Relaxed structures: Fm-3m YP(100) on I4/mmm TiGa3(001)

4 cells of YP(100) on 5 of TiGa3(001), with [01-1] along [120]; the film is strained by +4.6% and +4.6% in the plane and −1.1% along its normal. The learned potential PET-MAD placed the film on the substrate, for up to three pairs of terminations. DFT then relaxed up to 6 Å on each side of the interface, with the rest of the substrate held and the rest of the film rigid, and the same atoms of each slab alone.

The interface (45 Ga, 20 P, 15 Ti and 20 Y atoms), relaxed in r2SCAN+rVV10:
100
Lattice="3.7507 7.5015 0 -7.5015 3.7507 0 0 0 38.4" pbc="T T F"
Ga -3.749 1.879 6.912
Ga 0.002 1.879 6.912
Ga -5.626 3.754 6.907
Ga -1.876 3.753 6.907
Ga 1.875 3.753 6.907
Ga -3.749 5.629 6.912
Ga 0.002 5.629 6.912
Ga -1.876 7.504 6.907
Ga 1.875 7.504 6.907
Ga -3.749 9.38 6.912
Ga -1.871 1.872 9.039
Ga -5.622 5.623 9.039
Ga -1.871 5.623 9.039
Ga 1.88 5.623 9.039
Ga -1.871 9.373 9.039
Ti -3.75 3.745 9.152
Ti 0.001 3.745 9.152
Ti -3.75 7.496 9.152
Ti 0.001 7.496 9.152
Ti -3.75 11.247 9.152
Ga -3.748 1.877 11.251
Ga 0.003 1.877 11.251
Ga -5.626 3.752 11.251
Ga -1.875 3.752 11.251
Ga 1.876 3.752 11.251
Ga -3.748 5.627 11.251
Ga 0.003 5.627 11.251
Ga -1.875 7.503 11.251
Ga 1.876 7.503 11.251
Ga -3.748 9.378 11.251
Ti -1.874 1.876 13.419
Ga -7.495 3.749 13.422
Ga 0.002 3.749 13.449
Ga -3.752 3.759 13.413
Ti 1.878 5.623 13.419
Ga -3.746 7.491 13.414
Ga -0.003 7.501 13.423
Ti -1.874 9.376 13.421
Ti -5.633 5.628 13.451
Ti -1.865 5.622 13.45
Ga -3.755 1.882 15.56
Ga 0.051 1.86 15.613
Ga -5.619 3.748 15.626
Ga 1.859 3.727 15.617
Ga -1.852 3.769 15.614
Ga -3.747 5.624 15.613
Ga -0.045 5.638 15.614
Ga -1.878 7.501 15.627
Ga 1.878 7.5 15.573
Ga -3.741 9.368 15.561
Ga -1.738 1.825 17.602
Ga 1.744 5.67 17.6
Ti -3.558 3.79 17.659
Ti -3.936 7.458 17.664
Ga -1.871 9.375 17.795
Ti 0.005 3.745 17.888
Ti 0.031 7.684 17.886
Ti -3.773 11.065 17.88
Ga -5.663 5.415 18.07
Ga -1.829 5.827 18.062
P -1.965 4.396 20.069
P -5.51 6.835 20.077
P -0.002 8.307 20.384
P -3.724 10.421 20.381
Y -1.018 1.785 20.463
Y -4.734 3.611 20.481
Y 1.046 5.694 20.463
Y -2.74 7.608 20.484
P -0.906 1.88 23.172
P -4.666 3.758 23.171
Y -1.866 4.658 23.155
P 0.935 5.594 23.172
Y -5.606 6.566 23.154
P -2.806 7.466 23.173
Y 0.019 8.405 23.182
Y -3.74 10.321 23.18
Y -0.923 1.861 25.958
Y -4.674 3.736 25.958
P -1.861 4.674 25.958
Y 0.953 5.612 25.958
P -5.611 6.549 25.958
Y -2.798 7.487 25.958
P 0.015 8.425 25.958
P -3.736 10.3 25.958
P -0.926 1.865 28.75
P -4.677 3.74 28.75
P 0.949 5.615 28.75
P -2.802 7.491 28.75
Y -1.857 4.678 28.783
Y -5.608 6.553 28.783
Y 0.018 8.429 28.783
Y -3.732 10.304 28.783
Y -0.922 1.866 31.465
Y -4.673 3.741 31.465
Y 0.954 5.617 31.465
Y -2.797 7.492 31.465
P -1.858 4.678 31.588
P -5.609 6.553 31.588
P 0.017 8.429 31.588
P -3.734 10.304 31.588

The strained slab of Fm-3m YP(100) alone (20 P and 20 Y atoms), relaxed in r2SCAN+rVV10:
40
Lattice="3.7507 7.5015 0 -7.5015 3.7507 0 0 0 25.6" pbc="T T F"
P -1.845 4.662 7.172
P -5.595 6.538 7.172
P 0.031 8.413 7.172
P -3.72 10.288 7.172
Y -0.907 1.849 7.297
Y -4.658 3.725 7.297
Y 0.968 5.6 7.297
Y -2.782 7.475 7.297
P -0.907 1.848 10.008
P -4.657 3.724 10.008
Y -1.844 4.661 9.986
P 0.969 5.599 10.008
Y -5.595 6.536 9.986
P -2.782 7.474 10.008
Y 0.031 8.412 9.986
Y -3.719 10.287 9.986
Y -0.906 1.847 12.8
Y -4.657 3.722 12.8
P -1.844 4.66 12.8
Y 0.969 5.598 12.8
P -5.595 6.535 12.8
Y -2.782 7.473 12.8
P 0.031 8.411 12.8
P -3.72 10.286 12.8
P -0.91 1.851 15.591
P -4.661 3.726 15.591
Y -1.841 4.664 15.625
P 0.965 5.601 15.591
Y -5.591 6.539 15.625
P -2.785 7.477 15.591
Y 0.035 8.415 15.625
Y -3.716 10.29 15.625
Y -0.905 1.852 18.306
Y -4.656 3.727 18.306
Y 0.97 5.603 18.306
Y -2.781 7.478 18.306
P -1.842 4.664 18.43
P -5.593 6.539 18.43
P 0.033 8.415 18.43
P -3.717 10.29 18.43

The interface (45 Ga, 20 P, 15 Ti and 20 Y atoms), relaxed in r2SCAN+rVV10:
100
Lattice="3.7507 7.5015 0 -7.5015 3.7507 0 0 0 38.4" pbc="T T F"
Ga -3.746 3.735 6.853
Ga 0.005 3.735 6.853
Ga -3.746 7.486 6.853
Ga 0.005 7.486 6.853
Ga -3.746 11.237 6.853
Ti -1.871 1.864 7.169
Ti -5.622 5.615 7.169
Ti -1.871 5.615 7.169
Ti 1.88 5.615 7.169
Ti -1.871 9.365 7.169
Ga 0.003 1.872 9.262
Ga -5.62 3.747 9.261
Ga -1.869 3.747 9.261
Ga -3.748 5.623 9.262
Ga 0.003 5.623 9.262
Ga -5.62 7.498 9.261
Ga -1.869 7.498 9.261
Ga 1.882 7.498 9.261
Ga -3.748 9.374 9.262
Ga 0.003 9.374 9.262
Ga -1.873 1.871 11.394
Ga -5.623 5.622 11.394
Ga -1.873 5.622 11.394
Ga 1.878 5.622 11.394
Ga -1.873 9.373 11.394
Ti -3.75 3.747 11.51
Ti 0.001 3.747 11.51
Ti -3.75 7.498 11.51
Ti 0.001 7.498 11.51
Ti -3.75 11.248 11.51
Ga 0.007 1.875 13.636
Ga -5.63 3.751 13.636
Ga -3.755 5.617 13.636
Ga 0.005 5.618 13.638
Ga -5.621 7.491 13.636
Ga -1.878 7.493 13.638
Ga 1.88 7.5 13.638
Ga -0.002 9.376 13.638
Ga -1.875 3.746 13.652
Ga -3.75 9.373 13.652
Ga 0 7.496 15.698
Ti -1.862 1.838 15.82
Ga -7.492 3.746 15.762
Ga 0 3.736 15.761
Ga -3.751 3.755 15.761
Ti 1.844 5.608 15.821
Ti -1.888 5.653 15.82
Ga -3.76 7.496 15.76
Ti -1.843 9.386 15.819
Ti -5.626 5.622 16.128
Ga -1.875 3.745 17.679
Ga -3.75 9.37 17.679
Ga -0.004 5.652 17.923
Ga -1.844 7.5 17.922
Ga 1.844 7.491 17.924
Ga 0.004 9.34 17.924
Ga -0.135 1.911 18.04
Ga -5.667 3.609 18.039
Ga 1.917 3.88 18.041
Ga -3.616 5.58 18.04
P -0.948 0.944 20.325
P -4.707 2.793 20.326
P 0.956 4.686 20.326
P -2.805 6.532 20.328
Y -5.627 5.615 20.423
Y -1.876 3.739 20.521
Y -0.001 7.491 20.476
Y -3.75 9.363 20.521
Y -0.933 0.926 23.2
Y -4.69 2.806 23.2
P -1.876 3.738 23.209
Y 0.938 4.67 23.2
P -5.628 5.613 23.181
Y -2.819 6.55 23.2
P -0.001 7.489 23.201
P -3.751 9.364 23.209
P -0.938 0.924 25.988
P -4.689 2.8 25.988
Y -1.876 3.737 25.988
P 0.937 4.675 25.988
Y -5.627 5.613 25.988
P -2.813 6.551 25.988
Y 0 7.488 25.988
Y -3.751 9.364 25.988
Y -0.935 0.929 28.812
Y -4.685 2.804 28.812
P -1.879 3.741 28.779
Y 0.941 4.679 28.812
P -5.63 5.617 28.779
Y -2.81 6.555 28.812
P -0.004 7.492 28.779
P -3.755 9.367 28.779
Y -1.875 3.742 31.494
Y -5.625 5.618 31.494
Y 0.001 7.493 31.494
Y -3.75 9.368 31.494
P -0.936 0.929 31.618
P -4.686 2.804 31.618
P 0.94 4.679 31.618
P -2.811 6.555 31.618
